Relaxed surfaces of CdMg2AlLiS5 (C2)

Miller indices refer to the conventional cell with roughly a = 5.7 Å, b = 27.5 Å, c = 5.7 Å, beta = 90.1°. A slab's termination, or an adsorbate's site, needn't be the most stable one. Unless it was free, the lattice is the bulk crystal's, which may come from another functional.

A (150) slab (6 Al, 6 Cd, 6 Li, 12 Mg and 30 S atoms), relaxed in r2SCAN+rVV10 with the first 20 atoms held:
60
Lattice="5.6552 0 0 -0.0062 19.6384 0 0 0 24.4833" pbc="T T F"
S 1.47 9.93 11.115
Li 5.651 7.972 11.247
Mg 5.65 11.875 11.221
S 1.369 13.899 11.173
Al 5.654 0.151 11.282
S 1.369 1.946 11.29
Cd 5.653 4.068 11.271
Mg 5.649 15.898 11.32
S 1.534 6.071 11.377
S 1.304 17.946 11.359
S 4.283 0.094 13.076
Mg 2.824 9.799 13.142
Mg 2.826 2.037 13.239
Al 2.825 5.954 13.227
S 4.178 7.769 13.199
S 4.276 11.753 13.242
S 4.116 4.101 13.276
Cd 2.823 13.834 13.253
Li 2.821 17.776 13.268
S 4.338 15.863 13.368
S 1.466 13.965 7.135
S 1.425 17.993 7.117
S 1.38 2.353 7.237
S 1.344 6.007 7.336
S 1.727 10.104 7.318
Li 0.256 12.03 7.475
Mg 0.314 15.91 7.593
Mg 0.279 0.289 7.718
Al 0.344 4.137 7.835
Cd 0.288 8.266 7.856
S 4.233 4.128 9.149
Mg 2.762 13.86 9.103
Cd 2.764 17.859 9.233
Li 2.795 2.143 9.254
Mg 2.826 6.134 9.289
Al 2.803 10.099 9.266
S 4.203 11.849 9.251
S 4.251 15.845 9.323
S 4.069 8.171 9.418
S 4.31 0.296 9.472
S 1.454 5.833 15.021
S 1.348 9.814 15.084
Mg 5.641 7.826 15.213
S 1.351 17.502 15.162
Cd 5.64 19.558 15.209
S 1.485 1.999 15.294
Li 5.631 3.947 15.26
S 1.325 13.873 15.296
Al 5.614 15.652 15.253
Mg 5.592 11.84 15.358
Al 3.18 1.944 16.694
Mg 3.116 5.778 16.752
Cd 3.21 9.792 16.805
Mg 3.098 17.53 16.761
Li 3.071 13.746 17.009
S 4.481 15.713 17.156
S 4.1 0.05 17.268
S 4.223 3.72 17.289
S 4.4 7.647 17.27
S 4.323 11.834 17.359

A (041) slab (6 Al, 6 Cd, 6 Li, 12 Mg and 30 S atoms), relaxed in r2SCAN+rVV10 with the first 20 atoms held:
60
Lattice="5.6548 0 0 2.8324 17.7126 0 0 0 27.0366" pbc="T T F"
S 7.115 10.346 11.542
Mg 5.656 12.294 11.603
S 6.943 14.352 11.788
Al 5.657 16.191 12.044
S 4.206 0.257 12.271
Cd 2.826 2.373 12.487
S 4.317 4.418 12.677
Mg 2.827 6.35 12.86
S 4.154 8.39 13.084
Al 2.829 10.208 13.334
S 4.197 11.994 13.529
Cd 2.83 14.105 13.775
S 4.371 16.103 13.899
Li 5.654 0.259 14.241
S 1.447 2.194 14.605
Mg 5.655 4.147 14.689
S 1.338 6.174 14.793
Mg 5.656 8.201 14.999
S 7.158 10.118 15.167
Li 5.657 12.032 15.494
S 1.747 6.744 7.004
S 6.936 10.683 7.39
Mg 5.96 8.429 7.615
S 7.118 14.324 7.721
S 4.354 0.771 8.201
Al 6.032 12.507 8.156
Cd 6.021 16.374 8.531
S 4.219 4.736 8.685
Mg 3.066 2.686 8.817
Al 2.836 6.51 8.868
S 4.255 8.304 9.278
Cd 2.849 10.325 9.396
S 4.329 12.449 9.544
Li 2.826 14.36 9.794
Mg 5.615 0.559 10.257
S 4.24 16.272 10.275
S 1.307 2.557 10.459
Mg 5.652 4.651 10.614
S 1.553 6.502 10.789
Li 5.697 8.356 11.215
S 7.131 13.94 15.907
Mg 5.659 15.847 15.931
S 4.03 0.242 16.075
Al 2.82 2.169 16.434
S 4.231 3.892 16.639
Cd 2.715 5.966 16.99
S 4.291 8.028 17.011
Mg 2.842 9.955 17.26
S 4.162 12.058 17.458
Cd 0.275 0.308 17.579
Al 2.812 13.855 17.735
S 4.129 15.706 17.843
S 1.756 2 18.391
Li 5.92 3.916 18.417
Mg 5.974 7.792 18.718
Mg 6.016 11.84 18.986
S 1.428 5.788 19.075
S 7.12 9.807 19.231
Li 5.683 15.377 19.519
S 7.291 13.765 19.623
